Relaxed structures from a DFT study of interstitial N at the coincidence interface of tetragonal WSi2(110) with Ti-terminated TiN(111)

They can include metastable forms and reference structures, such as a clean host or a free molecule. Learned potentials proposed many of the starting structures, and made any amorphous part.

A periodic cell (N28Si48Ti36W24), relaxed in r2SCAN with the first 30 atoms held:
136
Lattice="9.0291 0 0 4.4596 7.8509 0 1.1133 0.648 23.2139" pbc="T T T"
N 1.393 0.815 18.825
N 4.409 0.815 18.827
N 7.416 0.819 18.832
N 2.883 3.438 18.827
N 5.902 3.44 18.822
N 8.902 3.415 18.766
N 4.371 6.05 18.832
N 7.362 6.061 18.766
N 10.405 6.061 18.758
Ti 8.887 5.177 19.726
Ti 10.403 2.574 19.937
Ti 7.372 7.781 19.937
Ti 4.415 2.574 20.029
Ti 7.415 2.587 19.98
Ti 5.908 5.177 19.98
Ti 11.872 5.18 19.973
Ti 10.364 7.771 19.973
Ti 13.375 7.789 20.056
Si 8.938 2.495 22.19
Si 11.162 3.832 22.215
Si 6.611 3.853 22.22
Si 6.58 6.546 22.19
Si 11.195 6.52 22.194
Si 8.841 7.819 22.215
W 6.651 1.257 22.339
W 4.374 5.169 22.339
W 8.888 5.178 22.281
W 2.152 1.257 22.361
Si 4.374 2.55 22.499
Si 13.404 7.806 22.52
Si 6.657 1.268 1.329
W 8.904 2.576 1.336
Si 6.648 3.886 1.289
Si 11.153 3.883 1.33
Si 4.376 5.187 1.331
Si 8.882 5.186 1.285
W 6.623 6.494 1.337
Si 8.87 7.804 1.33
Si 2.129 1.256 1.388
W 4.407 2.581 1.368
W 11.122 6.49 1.369
Si 13.404 7.819 1.395
W 1.011 0.617 3.622
W 5.525 0.615 3.611
Si 3.273 1.934 3.625
Si 7.779 1.936 3.603
Si 5.503 3.231 3.619
Si 10.009 3.232 3.6
W 3.24 4.542 3.613
W 7.753 4.541 3.604
Si 10.001 5.849 3.612
Si 5.501 5.85 3.605
Si 7.728 7.147 3.602
Si 12.239 7.151 3.616
Si 2.124 1.276 5.876
Si 6.624 1.274 5.88
W 4.374 2.583 5.885
W 8.889 2.585 5.871
Si 6.622 3.897 5.865
Si 11.15 3.895 5.887
Si 4.347 5.188 5.886
Si 8.854 5.193 5.863
W 6.601 6.511 5.875
W 11.115 6.51 5.866
Si 8.857 7.828 5.878
Si 13.376 7.825 5.874
W 1 0.633 8.124
W 5.502 0.628 8.146
Si 7.757 1.955 8.126
W 7.726 4.549 8.112
Si 9.999 5.869 8.103
Si 12.214 7.16 8.105
Si 3.237 1.939 8.194
Si 5.482 3.236 8.207
Si 10.002 3.242 8.157
W 3.222 4.556 8.152
Si 5.469 5.857 8.161
Si 7.711 7.17 8.156
Si 8.882 5.204 10.215
Si 13.359 7.797 10.221
Si 6.74 1.185 10.39
W 4.302 2.621 10.39
W 8.864 2.591 10.361
W 6.592 6.513 10.369
W 11.1 6.503 10.354
Si 2.058 1.25 10.531
Si 11.11 3.93 10.495
Si 6.676 3.962 10.474
Si 4.31 5.264 10.541
Si 8.833 7.732 10.473
N 5.78 1.76 11.723
Ti 8.888 5.163 12.702
Ti 13.424 7.79 12.692
Ti 7.377 2.569 12.795
Ti 10.466 2.564 12.761
Ti 5.867 5.175 12.756
Ti 11.928 5.156 12.791
Ti 7.38 7.829 12.754
Ti 10.363 7.839 12.787
Ti 4.485 2.516 12.991
N 8.938 1.682 13.906
N 7.4 4.306 13.913
N 10.417 4.302 13.905
N 5.889 6.919 13.904
N 8.892 6.921 13.904
N 11.91 6.924 13.91
N 2.91 1.683 13.976
N 4.404 4.309 13.969
N 5.958 1.673 14.133
Ti 1.417 0.812 15.117
Ti 7.446 0.802 15.15
Ti 2.88 3.438 15.144
Ti 8.925 3.435 15.076
Ti 4.388 6.046 15.13
Ti 7.395 6.048 15.066
Ti 10.402 6.044 15.081
Ti 4.405 0.787 15.187
Ti 5.926 3.464 15.192
N 8.898 5.177 16.327
N 7.431 2.55 16.38
N 10.418 2.548 16.366
N 4.402 2.567 16.416
N 5.882 5.196 16.376
N 11.918 5.189 16.367
N 7.358 7.794 16.373
N 10.405 7.785 16.378
N 13.399 7.792 16.375
Ti 8.927 1.696 17.614
Ti 7.38 4.295 17.577
Ti 10.425 4.302 17.576
Ti 5.879 6.923 17.599
Ti 8.888 6.94 17.577
Ti 11.887 6.915 17.622
Ti 2.908 1.698 17.653
Ti 5.907 1.688 17.667
Ti 4.381 4.301 17.666

A periodic cell (N28Si48Ti36W24), relaxed in r2SCAN with the first 30 atoms held:
136
Lattice="9.0291 0 0 4.4596 7.8509 0 1.1133 0.648 23.2139" pbc="T T T"
N 1.393 0.815 18.825
N 4.409 0.815 18.827
N 7.416 0.819 18.832
N 2.883 3.438 18.827
N 5.902 3.44 18.822
N 8.902 3.415 18.766
N 4.371 6.05 18.832
N 7.362 6.061 18.766
N 10.405 6.061 18.758
Ti 8.887 5.177 19.726
Ti 10.403 2.574 19.937
Ti 7.372 7.781 19.937
Ti 4.415 2.574 20.029
Ti 7.415 2.587 19.98
Ti 5.908 5.177 19.98
Ti 11.872 5.18 19.973
Ti 10.364 7.771 19.973
Ti 13.375 7.789 20.056
Si 8.938 2.495 22.19
Si 11.162 3.832 22.215
Si 6.611 3.853 22.22
Si 6.58 6.546 22.19
Si 11.195 6.52 22.194
Si 8.841 7.819 22.215
W 6.651 1.257 22.339
W 4.374 5.169 22.339
W 8.888 5.178 22.281
W 2.152 1.257 22.361
Si 4.374 2.55 22.499
Si 13.404 7.806 22.52
Si 6.689 1.274 1.325
W 8.936 2.583 1.333
Si 6.679 3.892 1.289
Si 11.184 3.889 1.33
Si 4.408 5.193 1.325
Si 8.912 5.191 1.282
W 6.655 6.501 1.333
Si 8.902 7.811 1.33
Si 2.161 1.262 1.386
W 4.438 2.588 1.361
W 11.152 6.495 1.367
Si 13.435 7.824 1.391
W 1.073 0.629 3.614
W 5.586 0.627 3.605
Si 3.336 1.946 3.619
Si 7.84 1.949 3.599
Si 5.566 3.244 3.613
Si 10.068 3.244 3.598
W 3.3 4.554 3.605
W 7.813 4.552 3.599
Si 5.563 5.861 3.599
Si 10.058 5.859 3.607
Si 7.789 7.158 3.598
Si 12.3 7.163 3.607
W 11.202 6.524 5.85
Si 2.216 1.294 5.862
Si 6.717 1.297 5.866
W 4.465 2.603 5.87
W 8.979 2.599 5.867
Si 6.718 3.914 5.883
Si 11.237 3.911 5.879
Si 4.441 5.206 5.866
Si 8.939 5.207 5.859
W 6.691 6.53 5.867
Si 8.947 7.846 5.879
Si 13.471 7.845 5.857
Si 12.352 7.194 8.024
W 1.122 0.657 8.113
W 5.625 0.652 8.123
Si 10.112 3.262 8.145
W 3.342 4.574 8.123
W 7.835 4.564 8.126
Si 10.101 5.884 8.094
Si 7.827 7.188 8.145
Si 3.364 1.962 8.176
Si 7.867 1.968 8.164
Si 5.598 3.262 8.192
Si 5.593 5.875 8.164
W 11.244 6.548 10.247
Si 13.459 7.838 10.178
Si 9.028 5.259 10.326
W 4.513 2.63 10.415
W 9.003 2.635 10.373
Si 11.285 3.856 10.399
W 6.735 6.532 10.373
Si 8.923 7.914 10.399
Si 6.8 1.222 10.531
Si 2.176 1.271 10.549
Si 6.769 3.944 10.497
Si 4.417 5.314 10.531
N 10.205 5.944 11.848
Ti 11.83 5.165 12.734
Ti 10.329 7.744 12.733
Ti 13.382 7.794 12.666
Ti 10.399 2.549 12.79
Ti 7.329 2.555 12.764
Ti 5.837 5.119 12.764
Ti 7.348 7.79 12.789
Ti 8.82 5.139 12.86
Ti 4.361 2.545 12.988
N 8.883 1.672 13.904
N 5.837 6.906 13.904
N 11.867 6.912 13.9
N 2.853 1.666 13.977
N 5.879 1.664 13.966
N 4.346 4.298 13.966
N 7.316 4.263 13.962
N 10.377 4.263 13.979
N 8.828 6.925 13.979
Ti 1.373 0.804 15.121
Ti 7.382 0.809 15.112
Ti 8.843 3.397 15.119
Ti 4.344 6.026 15.112
Ti 7.318 6.018 15.119
Ti 10.361 6.037 15.134
Ti 4.372 0.792 15.171
Ti 2.844 3.418 15.172
Ti 5.882 3.429 15.18
N 8.866 5.165 16.348
N 4.372 2.549 16.418
N 7.389 2.527 16.382
N 10.391 2.535 16.375
N 5.842 5.184 16.382
N 11.898 5.184 16.371
N 7.333 7.79 16.375
N 10.38 7.792 16.372
N 13.365 7.784 16.364
Ti 8.91 1.686 17.607
Ti 7.364 4.29 17.58
Ti 10.414 4.295 17.582
Ti 5.861 6.921 17.607
Ti 8.873 6.942 17.582
Ti 11.876 6.916 17.618
Ti 2.894 1.689 17.659
Ti 5.896 1.685 17.655
Ti 4.374 4.301 17.655

A periodic cell (N28Si48Ti36W24), relaxed in r2SCAN with the first 30 atoms held:
136
Lattice="9.0291 0 0 4.4596 7.8509 0 1.1133 0.648 23.2139" pbc="T T T"
N 1.393 0.815 18.825
N 4.409 0.815 18.827
N 7.416 0.819 18.832
N 2.883 3.438 18.827
N 5.902 3.44 18.822
N 8.902 3.415 18.766
N 4.371 6.05 18.832
N 7.362 6.061 18.766
N 10.405 6.061 18.758
Ti 8.887 5.177 19.726
Ti 10.403 2.574 19.937
Ti 7.372 7.781 19.937
Ti 4.415 2.574 20.029
Ti 7.415 2.587 19.98
Ti 5.908 5.177 19.98
Ti 11.872 5.18 19.973
Ti 10.364 7.771 19.973
Ti 13.375 7.789 20.056
Si 8.938 2.495 22.19
Si 11.162 3.832 22.215
Si 6.611 3.853 22.22
Si 6.58 6.546 22.19
Si 11.195 6.52 22.194
Si 8.841 7.819 22.215
W 6.651 1.257 22.339
W 4.374 5.169 22.339
W 8.888 5.178 22.281
W 2.152 1.257 22.361
Si 4.374 2.55 22.499
Si 13.404 7.806 22.52
Si 6.666 1.302 1.324
W 8.914 2.61 1.335
Si 6.656 3.92 1.289
Si 11.161 3.917 1.33
Si 4.385 5.221 1.327
Si 8.89 5.22 1.282
W 6.633 6.528 1.336
Si 8.879 7.838 1.332
Si 2.137 1.29 1.387
W 4.415 2.615 1.363
W 11.13 6.523 1.37
Si 13.411 7.853 1.393
W 1.027 0.683 3.622
W 5.54 0.681 3.607
Si 3.288 2 3.622
Si 7.794 2.001 3.599
Si 5.52 3.298 3.611
Si 10.025 3.298 3.595
W 3.257 4.609 3.609
W 7.77 4.606 3.603
Si 5.518 5.916 3.605
Si 10.017 5.915 3.613
Si 7.743 7.212 3.6
Si 12.256 7.218 3.614
Si 2.147 1.372 5.878
Si 6.648 1.371 5.874
W 4.4 2.681 5.872
W 8.914 2.678 5.865
Si 6.648 3.995 5.862
Si 11.177 3.997 5.874
Si 4.374 5.292 5.884
Si 8.878 5.29 5.862
W 6.624 6.611 5.877
W 11.139 6.611 5.864
Si 8.877 7.924 5.872
Si 13.402 7.921 5.877
W 1.032 0.766 8.148
W 5.527 0.76 8.131
Si 7.779 2.066 8.117
Si 10.047 3.384 8.112
W 3.255 4.685 8.13
W 7.751 4.679 8.112
Si 10.03 5.995 8.103
Si 12.244 7.287 8.104
Si 3.281 2.079 8.173
Si 5.509 3.385 8.177
Si 5.499 5.992 8.182
Si 7.745 7.299 8.163
Si 8.897 5.397 10.217
W 8.908 2.814 10.273
W 11.129 6.669 10.345
Si 13.345 7.992 10.271
Si 2.259 1.393 10.437
Si 6.567 1.387 10.404
W 4.395 2.804 10.398
W 6.627 6.655 10.386
Si 6.706 4.055 10.505
Si 11.113 4.071 10.487
Si 4.338 5.43 10.561
Si 8.888 7.961 10.574
N 8.895 1.399 11.702
Ti 10.366 2.441 12.704
Ti 7.428 2.454 12.718
Ti 8.861 5.068 12.705
Ti 5.849 5.094 12.766
Ti 11.911 5.102 12.798
Ti 13.394 7.623 12.765
Ti 7.344 7.765 12.806
Ti 10.385 7.758 12.809
Ti 4.391 2.469 12.954
N 7.374 4.247 13.908
N 10.4 4.243 13.899
N 5.877 6.854 13.945
N 8.873 6.866 13.886
N 11.878 6.861 13.944
N 2.863 1.641 13.962
N 5.926 1.636 13.952
N 4.374 4.239 13.954
N 8.909 1.637 14.072
Ti 2.849 3.379 15.141
Ti 5.916 3.384 15.139
Ti 8.898 3.423 15.094
Ti 7.384 6.009 15.09
Ti 10.376 6.007 15.093
Ti 1.403 0.78 15.153
Ti 4.403 0.754 15.164
Ti 7.398 0.775 15.155
Ti 4.364 5.986 15.156
N 8.885 5.143 16.337
N 4.395 2.535 16.398
N 7.404 2.525 16.378
N 10.407 2.526 16.378
N 5.873 5.153 16.369
N 11.904 5.154 16.371
N 7.352 7.769 16.377
N 10.389 7.768 16.377
N 13.384 7.756 16.389
Ti 8.918 1.683 17.615
Ti 7.368 4.282 17.574
Ti 10.424 4.288 17.575
Ti 5.871 6.912 17.621
Ti 8.882 6.925 17.565
Ti 11.882 6.908 17.625
Ti 2.908 1.682 17.652
Ti 5.896 1.68 17.664
Ti 4.381 4.288 17.66

A slab (N28Si48Ti36W24, net moment 3 μB), relaxed in r2SCAN with the first 30 atoms held:
136
Lattice="9.0291 0 0 4.4596 7.8509 0 0 0 33.88" pbc="T T F"
N 1.391 0.818 12.52
N 4.408 0.818 12.522
N 7.414 0.821 12.527
N 2.881 3.44 12.522
N 5.901 3.442 12.517
N 8.901 3.417 12.461
N 4.369 6.053 12.527
N 7.361 6.063 12.461
N 10.404 6.063 12.454
Ti 8.886 5.18 13.422
Ti 10.402 2.576 13.632
Ti 7.371 7.783 13.632
Ti 4.413 2.576 13.725
Ti 7.414 2.59 13.675
Ti 5.907 5.179 13.675
Ti 11.871 5.183 13.668
Ti 10.363 7.774 13.668
Ti 13.374 7.792 13.751
Si 8.937 2.497 15.885
Si 11.16 3.834 15.91
Si 6.61 3.855 15.916
Si 6.579 6.549 15.885
Si 11.193 6.523 15.89
Si 8.839 7.822 15.91
W 6.65 1.259 16.034
W 4.373 5.172 16.034
W 8.887 5.18 15.976
W 2.151 1.26 16.056
Si 4.372 2.553 16.194
Si 13.402 7.808 16.215
N 4.414 0.832 5.375
Ti 2.999 0.007 6.399
Ti 5.829 0.007 6.397
Ti 4.402 2.466 6.396
Ti 7.421 2.578 6.526
Ti 10.406 2.577 6.527
Ti 5.89 5.177 6.513
Ti 8.895 5.167 6.529
Ti 11.9 5.18 6.513
Ti 13.39 7.813 6.511
N 2.901 1.697 7.613
N 5.907 1.696 7.616
N 8.917 1.69 7.621
N 4.385 4.324 7.594
N 7.389 4.314 7.62
N 10.41 4.314 7.619
N 5.86 6.926 7.587
N 8.881 6.933 7.607
N 11.903 6.927 7.59
Ti 1.396 0.805 8.815
Ti 4.407 0.824 8.829
Ti 7.421 0.806 8.82
Ti 8.904 3.437 8.819
Ti 2.899 3.451 8.817
Ti 5.881 3.452 8.817
Ti 4.373 6.057 8.833
Ti 7.362 6.066 8.798
Ti 10.41 6.065 8.799
N 8.891 5.192 10.043
N 4.398 2.569 10.084
N 7.397 2.552 10.064
N 10.423 2.552 10.064
N 5.872 5.188 10.063
N 11.913 5.188 10.064
N 7.359 7.807 10.065
N 10.389 7.808 10.065
N 13.387 7.8 10.071
Ti 2.905 1.7 11.329
Ti 5.9 1.696 11.343
Ti 8.918 1.696 11.31
Ti 4.38 4.303 11.344
Ti 7.372 4.299 11.268
Ti 10.421 4.303 11.269
Ti 5.875 6.929 11.307
Ti 8.883 6.945 11.264
Ti 11.879 6.924 11.31
Si 5.532 0.598 18.246
Si 7.779 1.914 18.245
Si 3.245 4.528 18.246
Si 7.77 4.531 18.206
Si 5.499 5.832 18.245
Si 10.005 5.831 18.203
Si 1.034 0.611 18.312
Si 3.251 1.901 18.304
W 5.528 3.227 18.28
W 10.026 3.22 18.25
W 7.745 7.14 18.25
W 12.243 7.135 18.283
W 2.141 1.255 20.543
W 6.655 1.256 20.531
Si 4.4 2.57 20.544
Si 8.908 2.574 20.526
Si 6.639 3.873 20.54
Si 11.141 3.873 20.524
W 4.371 5.181 20.531
W 8.886 5.181 20.524
Si 6.63 6.488 20.526
Si 11.132 6.488 20.542
Si 8.862 7.788 20.524
Si 13.371 7.792 20.544
Si 1.019 0.602 22.812
Si 5.535 0.603 22.806
Si 3.263 1.909 22.813
Si 7.775 1.908 22.806
W 5.515 3.219 22.795
W 10.028 3.217 22.793
Si 3.25 4.529 22.806
Si 7.768 4.53 22.804
Si 5.491 5.832 22.806
Si 10.002 5.831 22.805
W 7.742 7.144 22.793
W 12.256 7.143 22.795
W 2.141 1.255 25.046
W 6.655 1.255 25.044
W 4.371 5.181 25.044
W 8.885 5.181 25.045
Si 4.397 2.568 25.096
Si 8.91 2.568 25.093
Si 6.631 3.869 25.095
Si 11.145 3.868 25.094
Si 6.626 6.493 25.093
Si 11.14 6.493 25.095
Si 8.86 7.793 25.094
Si 13.373 7.793 25.096
W 5.513 3.218 27.224
W 10.028 3.218 27.222
W 7.743 7.143 27.222
W 12.257 7.143 27.224
Si 1.054 0.622 27.382
Si 5.568 0.622 27.381
Si 3.228 1.888 27.383
Si 7.742 1.888 27.381
Si 3.284 4.548 27.382
Si 7.798 4.548 27.382
Si 5.458 5.813 27.381
Si 9.972 5.813 27.382

A slab (N28Si48Ti36W24, net moment 5 μB), relaxed in r2SCAN with the first 30 atoms held:
136
Lattice="9.0291 0 0 4.4596 7.8509 0 0 0 33.88" pbc="T T F"
N 1.391 0.818 12.52
N 4.408 0.818 12.522
N 7.414 0.821 12.527
N 2.881 3.44 12.522
N 5.901 3.442 12.517
N 8.901 3.417 12.461
N 4.369 6.053 12.527
N 7.361 6.063 12.461
N 10.404 6.063 12.454
Ti 8.886 5.18 13.422
Ti 10.402 2.576 13.632
Ti 7.371 7.783 13.632
Ti 4.413 2.576 13.725
Ti 7.414 2.59 13.675
Ti 5.907 5.179 13.675
Ti 11.871 5.183 13.668
Ti 10.363 7.774 13.668
Ti 13.374 7.792 13.751
Si 8.937 2.497 15.885
Si 11.16 3.834 15.91
Si 6.61 3.855 15.916
Si 6.579 6.549 15.885
Si 11.193 6.523 15.89
Si 8.839 7.822 15.91
W 6.65 1.259 16.034
W 4.373 5.172 16.034
W 8.887 5.18 15.976
W 2.151 1.26 16.056
Si 4.372 2.553 16.194
Si 13.402 7.808 16.215
N 4.383 4.304 5.337
Ti 4.396 2.691 6.41
Ti 2.976 5.125 6.407
Ti 5.787 5.127 6.414
Ti 7.405 2.56 6.52
Ti 10.421 2.562 6.522
Ti 8.897 5.174 6.506
Ti 7.359 7.806 6.505
Ti 10.396 7.804 6.506
Ti 13.388 7.805 6.517
N 2.899 1.695 7.601
N 5.908 1.694 7.602
N 8.917 1.692 7.602
N 7.392 4.308 7.595
N 10.408 4.309 7.595
N 5.864 6.928 7.6
N 8.881 6.93 7.587
N 11.899 6.928 7.603
N 4.386 4.312 7.778
Ti 1.389 0.825 8.82
Ti 4.408 0.834 8.791
Ti 7.426 0.827 8.828
Ti 2.865 3.427 8.831
Ti 5.915 3.426 8.831
Ti 8.904 3.425 8.802
Ti 7.368 6.049 8.774
Ti 10.403 6.049 8.776
Ti 4.371 6.076 8.835
N 8.892 5.185 10.036
N 4.398 2.562 10.087
N 7.402 2.555 10.072
N 10.418 2.555 10.072
N 5.876 5.19 10.067
N 11.908 5.19 10.068
N 7.362 7.806 10.056
N 10.385 7.806 10.057
N 13.387 7.798 10.081
Ti 2.908 1.696 11.335
Ti 5.897 1.692 11.348
Ti 8.918 1.697 11.306
Ti 4.381 4.303 11.347
Ti 7.375 4.304 11.268
Ti 10.419 4.308 11.269
Ti 5.879 6.928 11.311
Ti 8.883 6.946 11.264
Ti 11.876 6.923 11.315
Si 5.532 0.598 18.247
Si 7.78 1.913 18.245
Si 3.245 4.527 18.246
Si 7.77 4.531 18.207
Si 5.499 5.832 18.246
Si 10.005 5.831 18.203
Si 1.035 0.61 18.313
Si 3.252 1.901 18.305
W 5.529 3.226 18.28
W 10.026 3.22 18.25
W 7.745 7.14 18.25
W 12.244 7.135 18.283
W 2.142 1.255 20.544
W 6.656 1.255 20.531
Si 4.4 2.57 20.545
Si 8.909 2.574 20.526
Si 6.639 3.873 20.54
Si 11.141 3.872 20.524
W 4.371 5.18 20.531
W 8.886 5.181 20.524
Si 6.631 6.488 20.527
Si 11.132 6.488 20.542
Si 8.862 7.787 20.524
Si 13.371 7.791 20.544
Si 1.019 0.602 22.812
Si 5.536 0.602 22.806
Si 3.263 1.908 22.813
Si 7.776 1.907 22.806
W 5.515 3.219 22.795
W 10.028 3.217 22.793
Si 3.25 4.529 22.806
Si 7.768 4.53 22.804
Si 5.491 5.832 22.806
Si 10.003 5.831 22.805
W 7.743 7.144 22.793
W 12.256 7.142 22.795
W 2.141 1.255 25.047
W 6.656 1.255 25.044
W 4.371 5.18 25.044
W 8.886 5.18 25.045
Si 4.397 2.568 25.097
Si 8.911 2.568 25.094
Si 6.631 3.868 25.096
Si 11.145 3.868 25.094
Si 6.626 6.493 25.094
Si 11.14 6.492 25.095
Si 8.86 7.793 25.094
Si 13.374 7.792 25.097
W 5.514 3.218 27.224
W 10.028 3.218 27.222
W 7.744 7.143 27.222
W 12.258 7.143 27.224
Si 1.054 0.622 27.383
Si 5.569 0.622 27.382
Si 3.228 1.887 27.383
Si 7.743 1.887 27.381
Si 3.284 4.547 27.382
Si 7.798 4.547 27.382
Si 5.458 5.813 27.381
Si 9.973 5.813 27.382

A slab (N28Si48Ti36W24, net moment 5.3 μB), relaxed in r2SCAN with the first 30 atoms held:
136
Lattice="9.0291 0 0 4.4596 7.8509 0 0 0 33.88" pbc="T T F"
N 1.391 0.818 12.52
N 4.408 0.818 12.522
N 7.414 0.821 12.527
N 2.881 3.44 12.522
N 5.901 3.442 12.517
N 8.901 3.417 12.461
N 4.369 6.053 12.527
N 7.361 6.063 12.461
N 10.404 6.063 12.454
Ti 8.886 5.18 13.422
Ti 10.402 2.576 13.632
Ti 7.371 7.783 13.632
Ti 4.413 2.576 13.725
Ti 7.414 2.59 13.675
Ti 5.907 5.179 13.675
Ti 11.871 5.183 13.668
Ti 10.363 7.774 13.668
Ti 13.374 7.792 13.751
Si 8.937 2.497 15.885
Si 11.16 3.834 15.91
Si 6.61 3.855 15.916
Si 6.579 6.549 15.885
Si 11.193 6.523 15.89
Si 8.839 7.822 15.91
W 6.65 1.259 16.034
W 4.373 5.172 16.034
W 8.887 5.18 15.976
W 2.151 1.26 16.056
Si 4.372 2.553 16.194
Si 13.402 7.808 16.215
Ti 4.402 2.57 6.504
Ti 7.403 2.568 6.503
Ti 10.422 2.564 6.503
Ti 5.883 5.18 6.503
Ti 8.898 5.187 6.504
Ti 11.906 5.185 6.503
Ti 7.37 7.808 6.503
Ti 10.382 7.803 6.503
Ti 13.393 7.803 6.501
N 2.9 1.696 7.611
N 5.909 1.694 7.611
N 8.917 1.693 7.607
N 4.384 4.313 7.612
N 7.394 4.311 7.606
N 10.406 4.31 7.604
N 5.869 6.929 7.608
N 8.881 6.931 7.605
N 11.895 6.931 7.609
Ti 1.398 0.821 8.82
Ti 4.408 0.822 8.82
Ti 7.418 0.823 8.826
Ti 2.886 3.438 8.82
Ti 5.894 3.438 8.82
Ti 8.904 3.436 8.802
Ti 4.372 6.055 8.826
Ti 7.379 6.057 8.802
Ti 10.393 6.057 8.802
N 8.891 5.183 10.043
N 4.398 2.567 10.084
N 7.403 2.555 10.063
N 10.416 2.555 10.064
N 5.871 5.187 10.064
N 11.913 5.187 10.065
N 7.36 7.807 10.064
N 10.388 7.808 10.065
N 13.386 7.799 10.071
Ti 2.906 1.699 11.334
Ti 5.899 1.695 11.348
Ti 8.918 1.697 11.312
Ti 4.381 4.303 11.348
Ti 7.372 4.299 11.268
Ti 10.421 4.304 11.269
Ti 5.874 6.928 11.312
Ti 8.883 6.947 11.269
Ti 11.88 6.923 11.316
Si 5.532 0.597 18.246
Si 7.78 1.912 18.245
Si 3.245 4.526 18.246
Si 7.77 4.53 18.206
Si 5.499 5.831 18.245
Si 10.005 5.83 18.203
Si 1.035 0.61 18.312
Si 3.251 1.9 18.304
W 5.528 3.225 18.281
W 10.026 3.219 18.25
W 7.745 7.139 18.251
W 12.244 7.133 18.284
W 2.142 1.254 20.543
W 6.655 1.253 20.53
Si 4.4 2.567 20.544
Si 8.908 2.572 20.526
Si 6.638 3.87 20.54
Si 11.14 3.87 20.523
W 4.371 5.178 20.532
W 8.886 5.179 20.526
Si 6.631 6.487 20.527
Si 11.133 6.487 20.541
Si 8.862 7.787 20.523
Si 13.372 7.79 20.544
Si 1.023 0.602 22.811
Si 5.538 0.601 22.809
Si 3.261 1.906 22.816
Si 7.772 1.903 22.804
W 5.516 3.212 22.798
W 10.028 3.212 22.795
Si 3.251 4.526 22.8
Si 7.767 4.528 22.802
Si 5.492 5.83 22.804
Si 10.002 5.829 22.8
W 7.742 7.146 22.797
W 12.256 7.143 22.796
W 4.379 5.175 25.034
W 8.877 5.182 25.035
W 6.651 1.244 25.064
W 2.145 1.262 25.066
Si 4.392 2.574 25.092
Si 8.9 2.563 25.09
Si 6.635 3.864 25.097
Si 11.135 3.876 25.084
Si 6.622 6.493 25.095
Si 11.149 6.48 25.085
Si 8.865 7.783 25.09
Si 13.385 7.793 25.092
W 5.483 3.187 27.234
W 9.968 3.248 27.218
W 12.317 7.108 27.219
W 7.774 7.17 27.233
Si 5.735 0.45 27.368
Si 1.029 0.63 27.436
Si 7.767 1.876 27.436
Si 3.062 2.056 27.369
Si 3.272 4.561 27.372
Si 7.746 4.574 27.351
Si 5.51 5.782 27.35
Si 9.985 5.795 27.373
N 4.398 1.252 28.136
